Relaxed structures from a DFT study of the reaction SiH3(g) + Cl* → SiH3Cl(g) (abstraction by a radical) at a surface Si atom that is rebonded to a step on Cl-covered Si(001)-2×1 with rebonded SB steps

They can include metastable forms and reference structures, such as a clean host or a free molecule. Learned potentials proposed many of the starting structures, and made any amorphous part.

A slab (Cl28H67Si205, net moment 1 μB), relaxed in r2SCAN+rVV10 with the first 128 atoms held:
300
Lattice="15.3748 0 0 0 30.7495 0 0 0 25" pbc="T T F"
H 1.922 0.789 6
H 5.766 0.789 6
H 9.609 0.789 6
H 13.453 0.789 6
H 1.922 3.055 6
H 5.766 3.055 6
H 9.609 3.055 6
H 13.453 3.055 6
H 1.922 4.633 6
H 5.766 4.633 6
H 9.609 4.633 6
H 13.453 4.633 6
H 1.922 6.899 6
H 5.766 6.899 6
H 9.609 6.899 6
H 13.453 6.899 6
H 1.922 8.476 6
H 5.766 8.476 6
H 9.609 8.476 6
H 13.453 8.476 6
H 1.922 10.742 6
H 5.766 10.742 6
H 9.609 10.742 6
H 13.453 10.742 6
H 1.922 12.32 6
H 5.766 12.32 6
H 9.609 12.32 6
H 13.453 12.32 6
H 1.922 14.586 6
H 5.766 14.586 6
H 9.609 14.586 6
H 13.453 14.586 6
H 1.922 16.164 6
H 5.766 16.164 6
H 9.609 16.164 6
H 13.453 16.164 6
H 1.922 18.43 6
H 5.766 18.43 6
H 9.609 18.43 6
H 13.453 18.43 6
H 1.922 20.007 6
H 5.766 20.007 6
H 9.609 20.007 6
H 13.453 20.007 6
H 1.922 22.273 6
H 5.766 22.273 6
H 9.609 22.273 6
H 13.453 22.273 6
H 1.922 23.851 6
H 5.766 23.851 6
H 9.609 23.851 6
H 13.453 23.851 6
H 1.922 26.117 6
H 5.766 26.117 6
H 9.609 26.117 6
H 13.453 26.117 6
H 1.922 27.695 6
H 5.766 27.695 6
H 9.609 27.695 6
H 13.453 27.695 6
H 1.922 29.961 6
H 5.766 29.961 6
H 9.609 29.961 6
H 13.453 29.961 6
Si 1.922 1.922 6.968
Si 5.766 1.922 6.968
Si 9.609 1.922 6.968
Si 13.453 1.922 6.968
Si 1.922 5.766 6.968
Si 5.766 5.766 6.968
Si 9.609 5.766 6.968
Si 13.453 5.766 6.968
Si 1.922 9.609 6.968
Si 5.766 9.609 6.968
Si 9.609 9.609 6.968
Si 13.453 9.609 6.968
Si 1.922 13.453 6.968
Si 5.766 13.453 6.968
Si 9.609 13.453 6.968
Si 13.453 13.453 6.968
Si 1.922 17.297 6.968
Si 5.766 17.297 6.968
Si 9.609 17.297 6.968
Si 13.453 17.297 6.968
Si 1.922 21.14 6.968
Si 5.766 21.14 6.968
Si 9.609 21.14 6.968
Si 13.453 21.14 6.968
Si 1.922 24.984 6.968
Si 5.766 24.984 6.968
Si 9.609 24.984 6.968
Si 13.453 24.984 6.968
Si 1.922 28.828 6.968
Si 5.766 28.828 6.968
Si 9.609 28.828 6.968
Si 13.453 28.828 6.968
Si 0 1.922 8.327
Si 3.844 1.922 8.327
Si 7.687 1.922 8.327
Si 11.531 1.922 8.327
Si 0 5.766 8.327
Si 3.844 5.766 8.327
Si 7.687 5.766 8.327
Si 11.531 5.766 8.327
Si 0 9.609 8.327
Si 3.844 9.609 8.327
Si 7.687 9.609 8.327
Si 11.531 9.609 8.327
Si 0 13.453 8.327
Si 3.844 13.453 8.327
Si 7.687 13.453 8.327
Si 11.531 13.453 8.327
Si 0 17.297 8.327
Si 3.844 17.297 8.327
Si 7.687 17.297 8.327
Si 11.531 17.297 8.327
Si 0 21.14 8.327
Si 3.844 21.14 8.327
Si 7.687 21.14 8.327
Si 11.531 21.14 8.327
Si 0 24.984 8.327
Si 3.844 24.984 8.327
Si 7.687 24.984 8.327
Si 11.531 24.984 8.327
Si 0 28.828 8.327
Si 3.844 28.828 8.327
Si 7.687 28.828 8.327
Si 11.531 28.828 8.327
Si 0 3.844 9.632
Si 3.838 3.844 9.631
Si 7.687 3.843 9.629
Si 11.536 3.844 9.63
Si 3.855 11.527 9.62
Si 7.671 11.528 9.619
Si 11.554 11.527 9.62
Si 15.357 11.528 9.622
Si 3.86 26.909 9.619
Si 7.671 26.909 9.619
Si 11.548 26.909 9.619
Si 15.358 26.909 9.619
Si 3.865 15.382 9.671
Si 7.662 15.381 9.672
Si 11.56 15.383 9.671
Si 15.349 15.381 9.674
Si 3.877 19.22 9.711
Si 7.655 19.22 9.711
Si 11.564 19.22 9.711
Si 15.342 19.219 9.711
Si 3.869 23.057 9.671
Si 7.663 23.057 9.671
Si 11.556 23.057 9.671
Si 15.35 23.057 9.671
Si 3.841 7.715 9.786
Si 7.685 7.715 9.781
Si 11.537 7.716 9.786
Si 15.372 7.717 9.788
Si 3.84 30.716 9.782
Si 7.685 30.718 9.785
Si 11.539 30.717 9.782
Si 15.373 30.718 9.787
Si 5.764 3.832 10.949
Si 9.61 3.833 10.948
Si 1.92 11.513 10.887
Si 9.611 11.52 10.878
Si 1.922 26.923 10.883
Si 9.61 26.923 10.882
Si 1.92 3.841 10.958
Si 13.454 3.841 10.958
Si 5.765 11.597 10.956
Si 13.454 11.589 10.966
Si 1.921 15.388 10.958
Si 9.613 15.397 10.95
Si 1.922 19.221 11.004
Si 9.61 19.225 11.005
Si 1.922 23.051 10.954
Si 9.61 23.054 10.954
Si 5.765 26.848 10.956
Si 13.453 26.851 10.957
Si 5.762 15.441 11.071
Si 13.453 15.43 11.08
Si 5.766 23.012 11.074
Si 13.453 23.011 11.074
Si 1.922 7.769 11.228
Si 5.767 7.778 11.221
Si 9.606 7.761 11.214
Si 13.453 7.785 11.236
Si 5.766 19.225 11.17
Si 13.453 19.223 11.17
Si 5.759 30.633 11.219
Si 13.454 30.646 11.232
Si 1.921 30.663 11.223
Si 9.615 30.651 11.21
Si 1.919 13.415 12.188
Si 9.624 13.427 12.174
Si 1.922 25.023 12.186
Si 9.609 25.024 12.186
Si 5.752 13.487 12.34
Si 1.922 17.278 12.309
Si 9.611 17.283 12.308
Si 1.922 21.165 12.309
Si 9.61 21.169 12.309
Si 5.767 24.966 12.347
Si 13.452 24.966 12.345
Si 1.918 1.984 12.422
Si 5.744 1.96 12.399
Si 9.63 1.967 12.401
Si 13.457 1.978 12.419
Si 1.918 5.697 12.424
Si 5.748 5.699 12.417
Si 9.626 5.693 12.419
Si 13.457 5.703 12.422
Si 13.452 13.475 12.354
Si 1.919 9.845 12.526
Si 9.63 9.839 12.509
Si 5.744 9.866 12.535
Si 1.921 28.59 12.522
Si 5.764 28.56 12.544
Si 9.611 28.59 12.52
Si 13.454 28.563 12.546
Si 13.455 9.871 12.552
Si 5.766 17.284 12.553
Si 13.452 17.28 12.552
Si 5.767 21.169 12.552
Si 13.452 21.168 12.551
Si 7.685 4.952 13.532
Si 7.686 2.544 13.587
Si 3.841 2.617 13.632
Si 11.537 2.618 13.632
Si 15.373 2.626 13.634
Si 3.837 5.042 13.631
Si 11.541 5.042 13.631
Si 15.373 5.051 13.637
Si 7.706 10.747 13.57
Si 0.056 13.135 13.59
Si 3.784 13.142 13.59
Si 11.472 13.145 13.594
Si 7.746 13.209 13.558
Si 0.053 25.309 13.583
Si 3.79 25.309 13.584
Si 7.742 25.315 13.585
Si 11.477 25.313 13.584
Si 0.019 10.64 13.734
Si 3.819 10.649 13.726
Si 11.516 10.65 13.725
Si 0.019 27.807 13.731
Si 3.824 27.807 13.731
Si 7.707 27.811 13.727
Si 11.513 27.809 13.73
Si 0.106 17.189 13.803
Si 3.737 17.192 13.803
Si 7.797 17.213 13.802
Si 11.424 17.199 13.803
Si 0.105 21.264 13.801
Si 3.738 21.265 13.802
Si 7.795 21.276 13.802
Si 11.424 21.27 13.802
H 8.947 7.844 14.884
H 6.422 7.851 14.911
Si 0.702 15.078 14.896
Si 3.138 15.084 14.897
Si 8.401 15.122 14.893
Si 10.83 15.096 14.892
Si 0.702 23.375 14.898
Si 3.14 23.375 14.899
Si 8.392 23.383 14.896
Si 10.827 23.38 14.898
Si 0.707 19.227 14.97
Si 3.136 19.229 14.971
Si 8.397 19.246 14.966
Si 10.823 19.237 14.968
Cl 7.687 1.875 15.537
Cl -0.001 1.913 15.568
Cl 3.856 1.912 15.569
Cl 11.52 1.911 15.568
Cl 7.688 5.437 15.645
Cl -0.001 5.766 15.571
Cl 3.876 5.774 15.568
Cl 11.499 5.776 15.567
Si 7.692 7.886 15.653
Cl 0.02 9.936 15.679
Cl 3.868 9.926 15.673
Cl 11.469 9.92 15.67
Cl 7.703 10.215 15.725
Cl 0.018 28.51 15.674
Cl 3.827 28.512 15.673
Cl 7.705 28.517 15.669
Cl 11.512 28.514 15.671
Cl 7.716 15.08 16.84
Cl 11.499 15.091 16.846
Cl 7.723 23.363 16.848
Cl 11.494 23.361 16.85
Cl 0.039 15.087 16.851
Cl 3.806 15.088 16.851
Cl 0.032 19.222 16.92
Cl 3.811 19.223 16.92
Cl 7.714 19.227 16.913
Cl 11.502 19.227 16.916
Cl 0.039 23.356 16.852
Cl 3.804 23.356 16.852
H 7.707 7.802 17.118

A slab (Cl28H67Si205, net moment 1 μB), relaxed in r2SCAN+rVV10 with the first 128 atoms held:
300
Lattice="15.3748 0 0 0 30.7495 0 0 0 25" pbc="T T F"
H 1.922 0.789 6
H 5.766 0.789 6
H 9.609 0.789 6
H 13.453 0.789 6
H 1.922 3.055 6
H 5.766 3.055 6
H 9.609 3.055 6
H 13.453 3.055 6
H 1.922 4.633 6
H 5.766 4.633 6
H 9.609 4.633 6
H 13.453 4.633 6
H 1.922 6.899 6
H 5.766 6.899 6
H 9.609 6.899 6
H 13.453 6.899 6
H 1.922 8.476 6
H 5.766 8.476 6
H 9.609 8.476 6
H 13.453 8.476 6
H 1.922 10.742 6
H 5.766 10.742 6
H 9.609 10.742 6
H 13.453 10.742 6
H 1.922 12.32 6
H 5.766 12.32 6
H 9.609 12.32 6
H 13.453 12.32 6
H 1.922 14.586 6
H 5.766 14.586 6
H 9.609 14.586 6
H 13.453 14.586 6
H 1.922 16.164 6
H 5.766 16.164 6
H 9.609 16.164 6
H 13.453 16.164 6
H 1.922 18.43 6
H 5.766 18.43 6
H 9.609 18.43 6
H 13.453 18.43 6
H 1.922 20.007 6
H 5.766 20.007 6
H 9.609 20.007 6
H 13.453 20.007 6
H 1.922 22.273 6
H 5.766 22.273 6
H 9.609 22.273 6
H 13.453 22.273 6
H 1.922 23.851 6
H 5.766 23.851 6
H 9.609 23.851 6
H 13.453 23.851 6
H 1.922 26.117 6
H 5.766 26.117 6
H 9.609 26.117 6
H 13.453 26.117 6
H 1.922 27.695 6
H 5.766 27.695 6
H 9.609 27.695 6
H 13.453 27.695 6
H 1.922 29.961 6
H 5.766 29.961 6
H 9.609 29.961 6
H 13.453 29.961 6
Si 1.922 1.922 6.968
Si 5.766 1.922 6.968
Si 9.609 1.922 6.968
Si 13.453 1.922 6.968
Si 1.922 5.766 6.968
Si 5.766 5.766 6.968
Si 9.609 5.766 6.968
Si 13.453 5.766 6.968
Si 1.922 9.609 6.968
Si 5.766 9.609 6.968
Si 9.609 9.609 6.968
Si 13.453 9.609 6.968
Si 1.922 13.453 6.968
Si 5.766 13.453 6.968
Si 9.609 13.453 6.968
Si 13.453 13.453 6.968
Si 1.922 17.297 6.968
Si 5.766 17.297 6.968
Si 9.609 17.297 6.968
Si 13.453 17.297 6.968
Si 1.922 21.14 6.968
Si 5.766 21.14 6.968
Si 9.609 21.14 6.968
Si 13.453 21.14 6.968
Si 1.922 24.984 6.968
Si 5.766 24.984 6.968
Si 9.609 24.984 6.968
Si 13.453 24.984 6.968
Si 1.922 28.828 6.968
Si 5.766 28.828 6.968
Si 9.609 28.828 6.968
Si 13.453 28.828 6.968
Si 0 1.922 8.327
Si 3.844 1.922 8.327
Si 7.687 1.922 8.327
Si 11.531 1.922 8.327
Si 0 5.766 8.327
Si 3.844 5.766 8.327
Si 7.687 5.766 8.327
Si 11.531 5.766 8.327
Si 0 9.609 8.327
Si 3.844 9.609 8.327
Si 7.687 9.609 8.327
Si 11.531 9.609 8.327
Si 0 13.453 8.327
Si 3.844 13.453 8.327
Si 7.687 13.453 8.327
Si 11.531 13.453 8.327
Si 0 17.297 8.327
Si 3.844 17.297 8.327
Si 7.687 17.297 8.327
Si 11.531 17.297 8.327
Si 0 21.14 8.327
Si 3.844 21.14 8.327
Si 7.687 21.14 8.327
Si 11.531 21.14 8.327
Si 0 24.984 8.327
Si 3.844 24.984 8.327
Si 7.687 24.984 8.327
Si 11.531 24.984 8.327
Si 0 28.828 8.327
Si 3.844 28.828 8.327
Si 7.687 28.828 8.327
Si 11.531 28.828 8.327
Si 0 3.844 9.632
Si 3.844 3.844 9.632
Si 7.687 3.844 9.632
Si 11.531 3.844 9.632
Si 3.857 11.528 9.618
Si 7.674 11.528 9.618
Si 11.55 11.527 9.618
Si 15.358 11.528 9.62
Si 3.86 26.909 9.619
Si 7.671 26.909 9.619
Si 11.547 26.909 9.619
Si 15.359 26.909 9.619
Si 3.868 15.381 9.67
Si 7.665 15.381 9.67
Si 11.552 15.381 9.672
Si 15.348 15.381 9.67
Si 3.877 19.219 9.709
Si 7.658 19.219 9.709
Si 11.565 19.219 9.708
Si 15.342 19.219 9.708
Si 3.868 23.056 9.669
Si 7.663 23.056 9.669
Si 11.555 23.056 9.669
Si 15.35 23.056 9.669
Si 3.844 7.719 9.788
Si 7.685 7.719 9.788
Si 11.533 7.719 9.789
Si 15.373 7.719 9.789
Si 3.845 30.718 9.789
Si 7.685 30.718 9.789
Si 11.533 30.718 9.789
Si 15.373 30.718 9.789
Si 1.921 11.515 10.886
Si 9.612 11.511 10.882
Si 1.922 26.921 10.885
Si 9.609 26.923 10.885
Si 1.922 3.843 10.953
Si 5.765 3.843 10.954
Si 9.609 3.843 10.953
Si 13.453 3.843 10.954
Si 5.765 11.585 10.952
Si 13.453 11.587 10.96
Si 1.921 15.39 10.953
Si 9.607 15.389 10.961
Si 1.922 19.219 11.002
Si 9.612 19.223 11.003
Si 1.922 23.048 10.954
Si 9.609 23.05 10.954
Si 5.765 26.851 10.957
Si 13.453 26.851 10.957
Si 5.767 15.431 11.07
Si 13.45 15.429 11.074
Si 5.766 23.009 11.071
Si 13.453 23.008 11.071
Si 1.921 7.766 11.225
Si 5.764 7.78 11.231
Si 9.609 7.763 11.224
Si 13.453 7.784 11.234
Si 5.767 19.221 11.167
Si 13.454 19.219 11.168
Si 1.922 30.67 11.225
Si 5.765 30.653 11.234
Si 9.609 30.671 11.224
Si 13.453 30.653 11.234
Si 1.919 13.418 12.186
Si 9.613 13.414 12.19
Si 1.922 25.019 12.186
Si 9.609 25.021 12.186
Si 5.76 13.472 12.335
Si 13.449 13.474 12.346
Si 1.92 17.276 12.308
Si 9.613 17.28 12.311
Si 1.922 21.161 12.309
Si 9.609 21.165 12.309
Si 5.766 24.963 12.342
Si 13.453 24.963 12.341
Si 1.922 1.991 12.424
Si 5.765 1.985 12.423
Si 9.609 1.991 12.424
Si 13.453 1.985 12.423
Si 1.921 5.696 12.424
Si 5.765 5.7 12.423
Si 9.609 5.694 12.424
Si 13.453 5.702 12.423
Si 1.921 9.845 12.527
Si 9.611 9.84 12.518
Si 5.76 9.87 12.538
Si 13.451 9.872 12.549
Si 5.764 17.277 12.545
Si 13.451 17.276 12.55
Si 5.766 21.164 12.548
Si 13.452 21.163 12.547
Si 1.922 28.591 12.524
Si 5.765 28.564 12.547
Si 9.609 28.593 12.523
Si 13.453 28.564 12.547
Si -0.002 2.63 13.632
Si 3.845 2.63 13.632
Si 7.686 2.629 13.632
Si 11.533 2.63 13.632
Si 3.845 5.056 13.632
Si 7.686 5.055 13.632
Si 11.533 5.057 13.632
Si 15.373 5.056 13.632
Si 0.05 13.132 13.585
Si 3.791 13.131 13.58
Si 7.732 13.126 13.571
Si 11.476 13.126 13.59
Si 0.052 25.306 13.583
Si 3.792 25.306 13.583
Si 7.739 25.308 13.583
Si 11.479 25.309 13.582
Si 0.018 10.629 13.737
Si 3.825 10.631 13.734
Si 7.701 10.613 13.721
Si 11.51 10.627 13.735
Si 0.019 27.809 13.735
Si 3.824 27.809 13.735
Si 7.707 27.811 13.735
Si 11.512 27.811 13.735
Si 0.104 17.18 13.802
Si 3.739 17.182 13.799
Si 7.789 17.193 13.798
Si 11.427 17.19 13.808
Si 0.104 21.257 13.801
Si 3.739 21.257 13.801
Si 7.791 21.263 13.802
Si 11.426 21.263 13.802
Si 8.416 15.081 14.807
Si 0.705 15.066 14.907
Si 3.146 15.066 14.9
Si 10.813 15.072 14.898
Si 0.701 23.372 14.904
Si 3.142 23.372 14.904
Si 8.389 23.377 14.906
Si 10.83 23.377 14.905
Si 0.706 19.219 14.978
Si 3.138 19.219 14.978
Si 8.393 19.228 14.979
Si 10.825 19.229 14.979
Cl 0 1.915 15.565
Cl 3.844 1.915 15.566
Cl 7.687 1.914 15.565
Cl 11.531 1.915 15.566
Cl 0 5.772 15.565
Cl 3.844 5.774 15.565
Cl 7.687 5.766 15.567
Cl 11.531 5.773 15.565
Cl 7.69 9.838 15.648
Cl 0.018 9.938 15.682
Cl 3.839 9.95 15.685
Cl 11.497 9.941 15.683
Cl 0.018 28.5 15.68
Cl 3.826 28.5 15.68
Cl 7.705 28.503 15.679
Cl 11.513 28.503 15.679
H 6.307 12.636 16.368
H 8.692 12.521 16.831
Cl 3.831 15.086 16.847
Cl 0.053 15.09 16.863
Cl 11.474 15.079 16.856
Cl 0.036 19.218 16.928
Cl 3.81 19.216 16.927
Cl 7.723 19.208 16.93
Cl 11.495 19.228 16.93
Cl 0.043 23.347 16.858
Cl 3.801 23.346 16.858
Cl 7.73 23.352 16.86
Cl 11.489 23.352 16.859
Si 7.348 12.702 17.422
Cl 7.288 14.584 18.253
H 7.088 11.708 18.483

A slab (Cl28H67Si205, net moment 1 μB), relaxed in r2SCAN+rVV10 with the first 128 atoms held:
300
Lattice="15.3748 0 0 0 30.7495 0 0 0 25" pbc="T T F"
H 1.922 0.789 6
H 5.766 0.789 6
H 9.609 0.789 6
H 13.453 0.789 6
H 1.922 3.055 6
H 5.766 3.055 6
H 9.609 3.055 6
H 13.453 3.055 6
H 1.922 4.633 6
H 5.766 4.633 6
H 9.609 4.633 6
H 13.453 4.633 6
H 1.922 6.899 6
H 5.766 6.899 6
H 9.609 6.899 6
H 13.453 6.899 6
H 1.922 8.476 6
H 5.766 8.476 6
H 9.609 8.476 6
H 13.453 8.476 6
H 1.922 10.742 6
H 5.766 10.742 6
H 9.609 10.742 6
H 13.453 10.742 6
H 1.922 12.32 6
H 5.766 12.32 6
H 9.609 12.32 6
H 13.453 12.32 6
H 1.922 14.586 6
H 5.766 14.586 6
H 9.609 14.586 6
H 13.453 14.586 6
H 1.922 16.164 6
H 5.766 16.164 6
H 9.609 16.164 6
H 13.453 16.164 6
H 1.922 18.43 6
H 5.766 18.43 6
H 9.609 18.43 6
H 13.453 18.43 6
H 1.922 20.007 6
H 5.766 20.007 6
H 9.609 20.007 6
H 13.453 20.007 6
H 1.922 22.273 6
H 5.766 22.273 6
H 9.609 22.273 6
H 13.453 22.273 6
H 1.922 23.851 6
H 5.766 23.851 6
H 9.609 23.851 6
H 13.453 23.851 6
H 1.922 26.117 6
H 5.766 26.117 6
H 9.609 26.117 6
H 13.453 26.117 6
H 1.922 27.695 6
H 5.766 27.695 6
H 9.609 27.695 6
H 13.453 27.695 6
H 1.922 29.961 6
H 5.766 29.961 6
H 9.609 29.961 6
H 13.453 29.961 6
Si 1.922 1.922 6.968
Si 5.766 1.922 6.968
Si 9.609 1.922 6.968
Si 13.453 1.922 6.968
Si 1.922 5.766 6.968
Si 5.766 5.766 6.968
Si 9.609 5.766 6.968
Si 13.453 5.766 6.968
Si 1.922 9.609 6.968
Si 5.766 9.609 6.968
Si 9.609 9.609 6.968
Si 13.453 9.609 6.968
Si 1.922 13.453 6.968
Si 5.766 13.453 6.968
Si 9.609 13.453 6.968
Si 13.453 13.453 6.968
Si 1.922 17.297 6.968
Si 5.766 17.297 6.968
Si 9.609 17.297 6.968
Si 13.453 17.297 6.968
Si 1.922 21.14 6.968
Si 5.766 21.14 6.968
Si 9.609 21.14 6.968
Si 13.453 21.14 6.968
Si 1.922 24.984 6.968
Si 5.766 24.984 6.968
Si 9.609 24.984 6.968
Si 13.453 24.984 6.968
Si 1.922 28.828 6.968
Si 5.766 28.828 6.968
Si 9.609 28.828 6.968
Si 13.453 28.828 6.968
Si 0 1.922 8.327
Si 3.844 1.922 8.327
Si 7.687 1.922 8.327
Si 11.531 1.922 8.327
Si 0 5.766 8.327
Si 3.844 5.766 8.327
Si 7.687 5.766 8.327
Si 11.531 5.766 8.327
Si 0 9.609 8.327
Si 3.844 9.609 8.327
Si 7.687 9.609 8.327
Si 11.531 9.609 8.327
Si 0 13.453 8.327
Si 3.844 13.453 8.327
Si 7.687 13.453 8.327
Si 11.531 13.453 8.327
Si 0 17.297 8.327
Si 3.844 17.297 8.327
Si 7.687 17.297 8.327
Si 11.531 17.297 8.327
Si 0 21.14 8.327
Si 3.844 21.14 8.327
Si 7.687 21.14 8.327
Si 11.531 21.14 8.327
Si 0 24.984 8.327
Si 3.844 24.984 8.327
Si 7.687 24.984 8.327
Si 11.531 24.984 8.327
Si 0 28.828 8.327
Si 3.844 28.828 8.327
Si 7.687 28.828 8.327
Si 11.531 28.828 8.327
Si 0 3.843 9.632
Si 3.842 3.843 9.631
Si 7.687 3.842 9.631
Si 11.532 3.843 9.631
Si 3.853 11.528 9.619
Si 7.671 11.527 9.618
Si 11.555 11.528 9.621
Si 15.356 11.527 9.623
Si 3.86 26.909 9.619
Si 7.671 26.909 9.619
Si 11.548 26.909 9.619
Si 15.359 26.909 9.619
Si 3.87 15.381 9.674
Si 7.663 15.381 9.672
Si 11.555 15.381 9.674
Si 15.348 15.381 9.672
Si 3.877 19.22 9.71
Si 7.656 19.22 9.71
Si 11.565 19.22 9.709
Si 15.343 19.219 9.71
Si 3.869 23.057 9.67
Si 7.664 23.057 9.67
Si 11.556 23.057 9.67
Si 15.351 23.057 9.67
Si 3.835 7.714 9.779
Si 7.684 7.714 9.779
Si 11.541 7.714 9.78
Si 15.372 7.719 9.788
Si 3.846 30.719 9.788
Si 7.686 30.719 9.788
Si 11.533 30.719 9.788
Si 15.373 30.718 9.788
Si 9.61 3.833 10.95
Si 1.919 11.512 10.888
Si 9.61 11.514 10.879
Si 1.922 26.923 10.884
Si 9.61 26.927 10.883
Si 1.921 3.841 10.953
Si 5.765 3.833 10.95
Si 13.453 3.841 10.954
Si 5.766 11.59 10.955
Si 13.453 11.588 10.968
Si 1.921 15.39 10.955
Si 9.607 15.39 10.961
Si 1.923 19.221 11.004
Si 9.611 19.227 11.004
Si 1.923 23.051 10.954
Si 9.61 23.057 10.953
Si 5.766 26.853 10.957
Si 13.454 26.853 10.956
Si 5.769 15.434 11.078
Si 13.452 15.431 11.079
Si 5.766 23.014 11.073
Si 13.454 23.013 11.072
Si 9.615 7.734 11.2
Si 1.92 7.764 11.226
Si 5.755 7.753 11.208
Si 13.453 7.78 11.235
Si 5.767 19.226 11.169
Si 13.454 19.224 11.17
Si 1.922 30.668 11.223
Si 5.765 30.652 11.233
Si 9.609 30.671 11.223
Si 13.454 30.652 11.232
Si 1.917 13.417 12.184
Si 9.618 13.415 12.187
Si 1.923 25.022 12.186
Si 9.609 25.027 12.185
Si 5.766 13.475 12.348
Si 1.923 17.278 12.31
Si 9.612 17.286 12.308
Si 1.923 21.164 12.309
Si 9.611 21.172 12.308
Si 5.769 24.969 12.345
Si 13.452 24.967 12.343
Si 1.921 1.989 12.424
Si 5.765 1.982 12.425
Si 9.609 1.988 12.426
Si 13.454 1.983 12.421
Si 1.92 5.694 12.423
Si 5.76 5.69 12.414
Si 9.613 5.683 12.416
Si 13.454 5.699 12.421
Si 13.453 13.477 12.353
Si 1.916 9.842 12.529
Si 5.72 9.835 12.51
Si 9.652 9.807 12.484
Si 13.452 21.17 12.55
Si 1.922 28.593 12.522
Si 5.765 28.568 12.544
Si 9.61 28.598 12.519
Si 13.454 28.567 12.545
Si 13.455 9.868 12.555
Si 5.768 17.286 12.551
Si 13.453 17.282 12.552
Si 5.769 21.172 12.55
Si 7.704 10.709 13.454
Si 3.844 2.628 13.632
Si 7.686 2.632 13.635
Si 11.534 2.627 13.632
Si 15.373 2.628 13.632
Si 3.842 5.053 13.629
Si 7.685 5.059 13.618
Si 11.535 5.052 13.629
Si 15.373 5.054 13.632
Si 0.055 13.135 13.588
Si 3.786 13.141 13.577
Si 11.475 13.147 13.592
Si 7.75 13.185 13.589
Si 0.053 25.31 13.582
Si 3.793 25.311 13.582
Si 7.742 25.323 13.584
Si 11.478 25.317 13.582
Si 0.018 10.639 13.736
Si 3.817 10.652 13.723
Si 11.513 10.654 13.722
Si 0.019 27.811 13.732
Si 3.826 27.812 13.732
Si 7.708 27.819 13.728
Si 11.512 27.815 13.73
Si 0.107 17.19 13.803
Si 3.741 17.191 13.802
Si 7.798 17.244 13.801
Si 11.425 17.206 13.805
Si 0.106 21.265 13.801
Si 3.741 21.266 13.801
Si 7.797 21.292 13.802
Si 11.426 21.278 13.802
Si 0.704 15.076 14.899
Si 3.144 15.077 14.894
Si 10.833 15.101 14.888
Si 8.407 15.155 14.87
Si 0.703 23.378 14.901
Si 3.142 23.378 14.902
Si 8.393 23.397 14.897
Si 10.829 23.389 14.899
Si 0.708 19.229 14.974
Si 3.138 19.23 14.974
Si 10.823 19.246 14.97
Si 8.399 19.269 14.967
Cl 7.687 5.817 15.545
Cl 0 1.916 15.566
Cl 3.843 1.92 15.568
Cl 7.687 1.935 15.575
Cl 11.532 1.918 15.568
Cl -0.001 5.773 15.565
Cl 3.849 5.781 15.561
Cl 11.525 5.779 15.561
Cl 0.021 9.944 15.684
Cl 7.685 9.855 15.689
Cl 3.889 9.967 15.684
Cl 11.442 9.957 15.679
Cl 0.018 28.507 15.676
Cl 3.827 28.508 15.676
Cl 7.706 28.518 15.671
Cl 11.513 28.513 15.673
H 6.462 12.379 16.367
H 8.952 12.302 16.538
Si 7.659 11.671 16.843
Cl 3.821 15.067 16.848
Cl 7.73 15.135 16.843
Cl 11.487 15.073 16.85
Cl 7.725 23.366 16.85
Cl 0.053 15.089 16.858
Cl 0.036 19.222 16.924
Cl 3.81 19.219 16.925
Cl 7.712 19.238 16.914
Cl 11.504 19.229 16.919
Cl 0.044 23.353 16.855
Cl 3.802 23.353 16.856
Cl 11.496 23.363 16.852
H 7.55 11.156 18.22
